Relaxed surfaces of MnIrAl2 (P4/mmm)

Miller indices refer to the conventional cell with roughly a = 3.0 Å, c = 6.0 Å. A slab's termination, or an adsorbate's site, needn't be the most stable one. Unless it was free, the lattice is the bulk crystal's, which may come from another functional.

A (103) slab (28 Al, 14 Ir and 14 Mn atoms, net moment 45 μB), relaxed in r2SCAN:
56
Lattice="2.8912 0 0 0 21.6741 0 0 0 26.4531" pbc="T T F"
Mn 0 0.307 7.21
Al 1.446 2.541 7.69
Al 1.446 13.527 7.678
Al 1.446 6.498 8.013
Al 1.446 17.484 8.085
Ir 0 15.471 8.226
Ir 0 4.522 8.316
Mn 0 8.506 8.86
Mn 0 19.5 8.886
Al 1.446 10.675 9.264
Al 1.446 21.596 9.448
Ir 0 12.729 9.589
Ir 0 1.963 9.81
Al 1.446 14.84 10.191
Al 1.446 4.019 10.292
Mn 0 17.088 10.536
Mn 0 6.225 10.628
Al 1.446 8.38 11.117
Al 1.446 19.242 11.102
Ir 0 10.463 11.433
Ir 0 21.322 11.545
Al 1.446 12.571 11.78
Al 1.446 1.739 11.939
Mn 0 14.727 12.339
Mn 0 3.878 12.467
Al 1.446 16.89 12.779
Al 1.446 6.035 12.871
Ir 0 8.156 13.227
Ir 0 18.993 13.227
Al 1.446 10.278 13.582
Al 1.446 21.097 13.674
Mn 0 12.435 13.986
Mn 0 1.586 14.114
Al 1.446 14.574 14.514
Al 1.446 3.742 14.673
Ir 0 16.665 14.908
Ir 0 5.85 15.02
Al 1.446 7.933 15.336
Al 1.446 18.745 15.351
Mn 0 10.087 15.825
Mn 0 20.899 15.917
Al 1.446 12.294 16.161
Al 1.446 1.473 16.262
Ir 0 14.35 16.643
Ir 0 3.584 16.864
Al 1.446 16.39 17.005
Al 1.446 5.638 17.189
Mn 0 7.806 17.593
Mn 0 18.486 17.567
Ir 0 11.79 18.137
Ir 0 0.842 18.227
Al 1.446 9.815 18.44
Al 1.446 20.502 18.368
Al 1.446 2.785 18.775
Al 1.446 13.771 18.763
Mn 0 16.006 19.243
